Relaxed structures: amorphous In65Sn24Zn11 oxide

A learned potential made each cell by melting and quenching, and DFT then relaxed it at 0 K.

A cell of the glass, with its volume free (In26O63Sn10Zn4), relaxed in r2SCAN+rVV10:
103
Lattice="11.0286 0 0 0 11.0286 0 0 0 11.0286" pbc="T T T"
In 10.552 2.95 0.076
In 5.198 11.001 0.069
O 5.693 3.941 0.343
O 6.672 7.189 0.319
O 7.073 9.95 0.406
In 1.587 5.999 0.682
O 8.775 3.886 0.849
O 3.257 0.232 0.898
O 9.251 6.591 0.896
In 2.762 9.068 0.881
O 0.777 1.499 0.967
O 3.649 5.398 0.98
In 10.359 10.843 0.988
Sn 8.184 8.31 1.134
O 6.289 1.485 1.185
O 0.244 4.594 1.282
Zn 5.148 6.712 1.367
O 4.348 8.386 2.098
O 9.796 9.104 2.074
O 1.195 10.121 2.114
O 1.909 7.405 2.211
In 4.822 3.841 2.264
O 9.157 0.889 2.401
Sn 9.585 5.199 2.386
Sn 2.139 0.942 2.597
Sn 7.262 1.22 2.897
O 3.523 2.397 2.91
O 7.382 8.252 3.022
O 5.028 5.782 3.177
Sn 0.409 8.447 3.184
Zn 5.634 9.215 3.258
O 5.789 0.027 3.426
O 7.79 5.206 3.399
O 10.598 6.6 3.496
Zn 10.082 2.08 3.665
O 6.043 2.783 3.726
O 0.874 1.881 3.829
In 3.384 7.158 3.769
O 10.099 4.012 3.957
O 2.821 0.206 4.364
O 2.528 5.275 4.39
In 6.599 6.614 4.357
O 8.332 1.913 4.542
Zn 8.647 8.926 4.467
In 4.59 1.22 4.62
O 1.909 8.311 4.653
O 10.468 9.368 4.718
O 5.121 8.094 4.832
In 7.554 3.796 4.964
In 0.501 5.194 5.005
O 7.505 10.228 5.349
In 1.569 1.62 5.738
In 3.891 4.407 5.661
O 7.769 7.592 5.843
O 5.898 5.008 5.874
O 3.7 2.379 6.196
In 8.245 0.78 6.3
In 0.709 8.675 6.263
O 10.347 1.413 6.424
O 11.004 6.669 6.379
In 6.186 9.095 6.479
O 0.712 3.609 6.571
O 8.605 4.6 6.648
O 6.734 2.244 6.734
O 4.924 10.972 6.691
O 1.627 10.934 7.004
O 2.871 5.156 7.239
In 9.106 6.746 7.19
In 9.781 3.198 7.698
O 4.636 8.3 7.692
O 10.341 9.381 7.742
Sn 5.177 1.617 7.873
In 6.593 4.712 7.9
In 3.377 9.996 7.982
Sn 10.942 0.281 8.08
O 1.848 8.447 8.121
O 8.918 0.675 8.278
In 3.196 6.864 8.257
In 1.515 4.089 8.502
O 7.065 9.389 8.499
O 5.016 3.478 8.599
O 7.538 6.437 8.65
O 0.572 1.986 8.938
O 3.748 0.711 9.072
O 10.148 6.873 9.056
O 8.005 3.711 9.16
O 4.949 6.046 9.213
O 10.569 4.25 9.404
O 6.378 0.988 9.544
In 5.976 7.897 9.5
Sn 0.069 8.539 9.477
O 2.281 5.669 9.735
Sn 8.021 10.68 9.737
O 0.698 10.53 9.885
In 8.885 5.531 10.141
O 2.635 3.174 10.157
Sn 4.133 4.499 10.214
In 2.102 1.177 10.304
O 4.268 9.215 10.281
O 9.398 9.309 10.513
O 9.108 1.179 10.782
In 7.313 2.652 10.819
O 1.272 7.974 10.906

A cell of the glass, with its volume free (In26O62Sn9Zn5), relaxed in r2SCAN+rVV10:
102
Lattice="10.9384 0 0 0 10.9384 0 0 0 10.9384" pbc="T T T"
Sn 5.071 4.83 0.01
In 1.558 10.058 0.178
In 3.838 1.783 0.278
O 10.47 10.791 0.707
O 8.901 5.976 0.791
O 0.462 8.272 0.761
In 6.527 10.447 0.756
O 7.342 2.319 0.921
O 0.742 5.623 0.926
O 3.088 8.673 0.868
O 6.29 6.132 1.047
In 9.175 1.411 1.117
O 3.666 5.675 1.383
O 2.352 2.654 1.539
O 5.015 3.364 1.533
O 8.2 8.74 1.466
O 4.926 0.654 1.771
In 1.94 7.065 1.884
O 10.557 2.631 1.951
In 10.2 9.239 2.158
O 1.868 10.656 2.237
O 5.64 8.972 2.275
O 7.655 0.202 2.527
In 3.82 9.933 2.484
Sn 3.364 3.977 2.635
In 10.937 4.576 2.552
In 7.891 5.635 2.633
In 5.092 6.866 2.692
In 6.381 2.048 2.808
In 1.131 1.572 2.966
O 7.867 3.629 3.324
O 3.345 7.722 3.418
Sn 7.357 9.146 3.373
O 1.891 5.136 3.463
O 0.695 8.1 3.507
O 9.672 5.817 3.749
O 6.938 7.125 3.695
O 4.663 5.009 3.799
O 9.234 8.95 4.06
O 2.688 2.498 4.216
O 0.273 0.245 4.349
O 10.829 3.34 4.472
O 3.666 10.382 4.521
In 1.656 9.653 4.721
O 5.592 2.15 4.893
Sn 10.293 7.401 4.934
O 6.594 9.931 5.021
Sn 8.929 3.493 5.102
In 2.902 6.42 5.082
Zn 1.51 3.862 5.26
O 8.675 1.522 5.404
In 5.362 4.237 5.553
In 3.651 1.231 5.692
O 0.767 6.096 5.753
O 4.903 6.866 5.836
In 4.845 9.054 5.809
O 7.378 4.57 5.854
O 2.7 8.262 6.045
In 10.186 0.16 6.154
O 3.054 4.584 6.15
O 0.064 8.975 6.211
In 6.963 0.757 6.321
O 9.263 6.85 6.601
O 2.021 10.68 6.742
O 5.029 0.144 6.923
O 9.64 3.982 7.017
O 8.571 10.295 7.363
O 3.023 2.129 7.472
Sn 10.822 5.647 7.525
O 5.171 4.55 7.632
In 8.09 8.226 7.646
O 6.023 8.733 7.597
Sn 1.636 8.803 7.688
O 7.243 2.308 7.854
In 7.577 4.547 7.939
In 5.19 6.777 7.888
O 10.73 1.063 8.05
Sn 3.207 3.966 8.12
O 1.165 4.156 8.241
Zn 1.778 0.849 8.342
Zn 10.482 2.906 8.532
O 0.902 7.08 8.55
O 7.155 6.523 8.679
O 3.453 8.715 8.668
In 4.873 10.257 8.834
O 9.688 5.401 9.188
O 0.725 9.777 9.192
In 9.692 10.427 9.322
O 9.084 8.34 9.581
O 4.306 6.203 9.666
Sn 7.198 2.043 9.819
O 2.799 0.426 10.014
O 5.511 0.915 10.048
O 3.82 3.533 9.987
O 6.807 4.107 9.974
O 9.258 2.664 10.057
O 8.053 0.227 10.33
In 10.642 6.839 10.416
Zn 4.068 7.933 10.417
O 5.863 8.923 10.376
Zn 8.797 4.398 10.704
In 7.496 7.476 10.752

A cell of the glass, with its volume free (In26O63Sn10Zn4), relaxed in r2SCAN+rVV10:
103
Lattice="10.957 0 0 0 10.957 0 0 0 10.957" pbc="T T T"
O 6.797 10.259 0.114
Zn 0.196 2.517 0.224
Zn 3.088 0.57 0.359
Sn 8.127 6.615 0.525
O 1.027 8.142 0.473
In 5.199 4.534 0.576
In 5.474 8.555 0.788
In 7.875 2.979 1.119
O 1.553 10.679 1.115
O 8.721 8.436 1.307
O 6.164 6.423 1.382
O 9.789 10.952 1.403
O 3.66 7.779 1.492
O 3.502 4.343 1.689
O 4.008 1.505 1.828
Sn 7.947 10.323 1.787
O 0.725 5.875 1.946
O 0.821 2.352 2.067
In 2.17 9.008 2.221
O 7.288 1.225 2.294
O 6.266 3.732 2.402
O 8.777 5.981 2.393
In 2.892 6.047 2.603
O 6.344 9.226 2.555
O 9.308 3.364 2.745
In 0.329 0.409 2.796
In 2.606 2.929 2.831
Sn 5.518 1.773 3.134
O 0.197 9.04 3.237
Sn 10.586 4.85 3.269
In 6.691 5.827 3.314
In 9.409 7.891 3.308
O 2.223 10.553 3.788
O 2.587 7.667 3.932
O 8.519 9.928 3.873
O 1.635 4.637 4.036
O 4.645 5.643 4.085
O 5.331 0.079 4.278
O 3.871 2.517 4.426
In 8.353 3.063 4.538
O 7.501 7.521 4.509
O 10.23 6.377 4.604
Sn 6.502 9.356 4.575
O 10.823 0.619 4.79
O 6.392 2.442 4.863
O 7.404 4.874 5.085
In 1.271 8.961 5.052
In 3.36 0.524 5.192
O 10.351 3.861 5.234
In 5.296 4.146 5.548
In 3.811 6.997 5.54
O 4.931 8.717 5.658
Sn 9.317 10.592 5.705
O 8.608 1.575 5.92
In 0.918 5.207 6.049
In 8.416 6.36 6.194
O 10.356 8.823 6.222
In 10.81 2.177 6.336
O 7.413 10.174 6.259
O 1.718 7.178 6.351
O 2.42 9.897 6.63
In 6.535 1.184 6.705
O 1.877 1.673 6.71
O 5.02 5.855 6.76
O 4.472 0.687 6.908
O 2.475 4.408 7.347
O 10.339 0.333 7.406
O 5.427 3.071 7.363
O 10.187 6.071 7.36
O 7.363 7.683 7.521
In 4.367 9.546 7.506
In 3.461 2.559 7.793
Sn 0.316 7.788 7.764
O 9.97 2.978 8.099
O 7.558 5.055 8.084
In 1.46 0.178 8.176
Sn 6.002 6.452 8.435
O 5.951 10.3 8.521
O 7.406 1.56 8.631
O 4.236 7.706 8.571
Zn 6.601 3.5 8.933
Zn 3.03 5.437 8.889
O 1.319 6.637 8.982
O 1.092 9.244 8.989
In 7.566 9.178 9.022
Sn 9.388 1.248 9.053
In 9.438 4.728 9.136
O 3.435 1.27 9.472
O 5.011 5.032 9.494
O 9.24 10.162 9.538
O 0.406 0.956 9.85
In 5.61 0.737 10.021
O 6.755 7.553 10.142
O 9.74 6.682 10.218
In 2.838 8.09 10.186
O 0.181 4.287 10.386
O 6.027 2.678 10.71
O 4.029 9.808 10.695
O 9.231 2.238 10.77
O 7.87 4.724 10.81
O 2.776 5.989 10.767
Sn 0.707 6.128 10.907
In 10.879 9.892 10.855

A cell of the glass, with its volume free (In26O62Sn9Zn5), relaxed in r2SCAN+rVV10:
102
Lattice="10.9915 0 0 0 10.9915 0 0 0 10.9915" pbc="T T T"
O 3.578 8.252 0.06
O 10.815 3.697 0.439
Sn 6.958 5.003 0.431
O 2.007 10.631 0.442
O 7.51 2.876 0.661
O 2.53 2.68 0.914
O 3.106 5.479 0.911
O 10.977 6.932 1.253
O 5.005 10.362 1.265
In 6.604 0.925 1.46
Sn 4.179 3.834 1.536
O 8.213 8.791 1.624
In 3.285 0.757 1.725
O 8.519 5.679 1.696
In 0.426 10.063 1.776
O 4.936 2.011 1.937
Zn 0.907 2.508 2.187
O 6.074 4.659 2.184
In 1.528 5.819 2.243
In 3.651 8.475 2.173
O 10.6 1.005 2.322
O 5.439 7.585 2.423
Sn 9.395 7.439 2.598
O 2.531 10.066 2.908
Zn 6.79 8.867 2.952
O 7.636 1.164 3.231
O 1.108 4.087 3.187
Zn 7.858 4.271 3.151
O 10.635 8.947 3.29
O 3.778 4.621 3.388
O 2.347 7.314 3.36
O 2.448 1.666 3.504
O 9.358 3.232 3.741
In 5.37 6.009 3.748
O 10.525 6.312 3.946
Sn 9.514 1.262 4.023
O 7.958 7.62 4.016
O 5.897 10.174 4.144
In 10.758 4.375 4.726
In 3.218 3.22 4.826
O 7.054 5.09 4.769
In 0.826 7.765 4.754
In 2.582 10.974 4.808
Sn 6.511 0.951 4.913
O 5.293 2.478 4.856
O 4.9 7.283 5.281
O 8.767 10.793 5.283
O 0 1.153 5.437
O 1.244 9.593 5.655
In 8.286 6.643 5.805
In 5.695 9.061 5.936
O 7.79 2.195 6.022
O 1.42 3.905 5.978
O 2.984 1.513 6.184
In 6.263 3.827 6.285
O 10.119 8.157 6.325
O 3.816 9.913 6.276
O 4.188 4.499 6.389
O 9.791 5.216 6.403
Sn 10.427 10.248 6.358
O 1.937 6.926 6.544
Zn 3.881 6.363 6.576
O 6.143 0.09 6.817
O 7.221 8.096 6.973
In 1.117 2.061 7.125
In 2.5 8.821 7.451
In 7.995 0.735 7.576
In 1.036 5.3 7.599
O 7.23 5.442 7.589
O 0.783 0.088 7.756
In 4.207 0.826 7.801
O 5.473 2.728 7.956
O 9.273 10.198 8.102
Zn 3.816 3.774 8.209
In 9.05 4.305 8.159
O 0.057 3.454 8.338
O 4.487 7.272 8.277
In 10.095 7.978 8.424
O 2.668 2.233 8.678
Sn 6.625 7.249 8.702
O 8.312 2.333 8.895
O 10.603 6.011 8.949
O 1.005 8.643 8.88
O 3.186 10.227 8.938
O 2.547 4.987 9.111
O 8.485 7.593 9.629
O 6.347 9.133 9.595
Sn 0.935 10.527 9.717
O 5.17 0.734 9.785
In 6.341 2.431 9.82
In 1.427 3.116 10.126
O 8.391 4.783 10.071
O 0.196 1.347 10.21
In 3.829 6.364 10.158
Sn 4.632 9.824 10.323
O 5.983 6.461 10.447
In 8.325 9.429 10.65
O 5.167 3.988 10.683
In 9.38 2.084 10.877
O 10.453 9.692 10.895
O 7.97 0.433 10.982
In 10.059 5.62 10.968

A cell of the glass, with its volume free (In26O63Sn10Zn4), relaxed in r2SCAN+rVV10:
103
Lattice="11.1368 0 0 0 11.1368 0 0 0 11.1368" pbc="T T T"
In 4.54 5.295 0.071
Sn 3.034 2.598 0.219
In 3.219 8.324 0.295
Sn 1.319 11.05 0.307
O 10.848 7.186 0.454
O 4.974 3.257 0.718
In 8.886 0.33 0.809
In 5.079 0.004 1.046
O 6.879 1.147 0.959
O 0.219 4.393 0.963
O 3.094 0.735 1.088
In 8.896 7.034 1.359
O 1.691 9.345 1.472
O 10.883 0.237 1.553
In 9.638 3.402 1.618
O 2.331 6.615 1.587
O 5.211 6.018 1.862
O 4.417 9.301 1.851
O 8.383 5.051 2.014
O 2.772 3.404 2.131
Sn 0.577 7.765 2.218
O 9.884 8.545 2.506
O 8.986 1.583 2.659
Sn 1.187 4.48 2.701
O 7.248 10.301 2.734
O 7.34 7.422 2.849
O 5.104 0.98 2.96
O 0.057 2.885 3.081
In 4.535 3.001 3.127
Sn 6.69 5.421 3.14
Zn 5.898 8.743 3.104
Sn 7.081 1.173 3.156
O 10.983 6.018 3.159
In 3.631 6.475 3.323
O 6.713 3.288 3.395
Sn 10.906 0.929 3.523
In 2.946 9.781 3.451
O 1.625 0.237 3.783
O 1.707 8.042 3.892
In 8.533 9.158 3.975
O 4.868 4.959 4.178
O 2.216 5.141 4.316
O 4.391 8.154 4.291
O 9.682 10.804 4.551
In 9.666 5.773 4.77
O 7.527 5.631 4.986
O 3.978 2.333 5.075
O 9.494 3.706 5.053
O 3.828 10.72 5.132
O 7.2 1.276 5.182
O 6.786 9.001 5.344
O 0.091 1.53 5.541
O 9.326 7.792 5.451
In 7.511 3.442 5.61
In 2.278 1 5.675
In 1.539 6.857 5.697
Zn 5.292 1.062 5.792
In 3.765 4.236 6.006
In 4.863 9.252 6.165
In 9.203 0.92 6.254
In 0.078 3.529 6.328
O 11.134 5.616 6.264
In 7.455 7.38 6.467
Zn 10.497 8.929 6.477
O 1.239 8.707 6.618
O 5.766 3.761 6.742
O 2.14 3.027 6.792
O 3.095 6.043 6.77
O 9.717 10.456 7.337
O 5.426 11.097 7.349
O 8.389 2.472 7.363
O 5.777 6.738 7.49
O 2.308 0.191 7.712
O 8.244 5.618 7.665
O 3.842 8.947 7.974
O 10.987 2.647 8.203
Sn 6.385 4.901 8.237
O 7.898 8.34 8.438
In 3.886 6.876 8.499
In 1.739 2.007 8.645
O 10.559 8.008 8.579
In 1.469 9.11 8.644
Sn 4.101 10.942 8.829
Sn 9.178 6.685 9.108
In 9.281 3.229 9.157
O 4.668 4.977 9.176
In 9.469 9.765 9.198
O 3.746 1.735 9.542
O 10.28 5.114 9.58
O 7.313 3.911 9.709
O 2.137 7.288 9.748
O 0.191 10.366 9.909
In 6.622 8.591 10.126
O 2.745 10.044 10.186
O 5.471 10.354 10.252
O 4.868 7.411 10.486
In 0.91 5.707 10.62
O 1.241 1.836 10.704
O 2.629 4.468 10.663
O 7.901 6.914 10.677
O 8.315 9.805 10.885
O 9.089 2.288 11.04
Zn 6.712 2.732 11.046

A cell of the glass, with its volume free (In26O63Sn10Zn4), relaxed in r2SCAN+rVV10:
103
Lattice="11.0656 0 0 0 11.0656 0 0 0 11.0656" pbc="T T T"
O 10.73 2.981 0.006
O 9.23 9.071 0.158
Sn 4.412 3.442 0.384
O 0.817 10.688 0.401
O 2.353 3.013 0.517
O 8.003 1.238 0.568
In 8.035 4.878 0.587
O 3.76 8.112 0.744
In 10.51 7.23 1.003
O 0.733 5.45 1.092
Sn 2.146 9.263 1.053
O 3.282 10.891 1.122
O 6.304 4.099 1.215
O 6.245 10.274 1.172
O 5.262 1.876 1.394
O 3.848 5.023 1.487
In 8.352 10.354 1.57
In 5.648 8.329 1.901
In 11.029 3.402 2.094
O 9.004 3.892 2.201
O 1.434 7.917 2.341
In 7.401 2.285 2.402
Sn 2.286 5.89 2.536
In 4.621 0.308 2.686
O 6.79 6.748 2.702
O 9.859 7.393 2.937
In 5.507 5.027 2.995
O 8.871 0.639 3.084
O 0.618 1.804 3.196
O 1.506 4.207 3.287
O 7.646 9.295 3.292
O 4.51 9.374 3.335
O 3.957 6.424 3.583
O 0.373 10.172 3.677
O 6.256 1.032 3.793
O 6.857 3.634 3.934
Sn 8.128 7.552 4.112
Sn 0.36 8.218 4.166
O 3.392 0.963 4.29
Sn 10.452 0.784 4.385
O 4.253 3.713 4.378
O 1.344 6.504 4.43
In 2.237 2.696 4.515
Zn 7.538 10.799 4.587
Zn 2.108 10.779 4.849
Zn 5.17 8.949 5.001
In 8.526 4.175 5.068
O 9.371 2.291 5.174
O 7.48 6.006 5.196
O 9.781 7.952 5.348
In 5.627 2.375 5.354
In 3.656 5.512 5.45
O 1.593 9.136 5.666
O 0.998 1.215 5.809
O 6.953 8.603 5.809
Zn 0.73 5.432 5.949
O 9.423 10.833 5.94
O 4.423 7.428 6.025
O 2.222 4.133 6.212
O 10.003 5.06 6.228
O 6.762 0.439 6.322
O 7.288 3.293 6.676
O 4.21 10.04 6.694
In 6.405 6.616 6.888
Sn 2.945 8.428 6.898
In 8.491 1.481 6.997
In 9.569 9.048 7.02
O 5.016 5.034 7.076
O 1.874 6.676 7.14
O 4.557 2.343 7.266
In 6.389 9.873 7.567
In 0.582 1.594 7.827
O 9.867 2.78 8.052
In 3.353 4.151 8.139
In 3.914 0.583 8.154
In 9.38 4.856 8.207
O 8.191 6.576 8.159
O 5.98 7.926 8.439
O 10.992 8.469 8.392
In 6.283 3.304 8.492
O 8.249 9.422 8.594
O 1.97 0.271 8.807
O 10.151 0.467 8.934
O 1.716 3.023 8.885
O 2.85 8.428 8.896
O 7.216 1.436 8.983
Sn 1.286 7.045 9.052
O 11.011 5.527 9.31
O 5.218 10.338 9.309
O 8.055 3.987 9.724
O 4.904 4.246 9.685
O 2.533 5.551 9.698
Sn 7.873 7.797 9.766
In 10.76 9.867 9.936
In 9.106 2.042 10.006
In 4.652 8.327 9.961
O 4.237 1.675 10.058
Sn 1.123 4.245 10.418
In 6.033 0.664 10.719
In 2.247 1.084 10.793
O 0.913 8.083 10.812
O 8.971 6.492 10.909
O 6.367 7.648 11.039
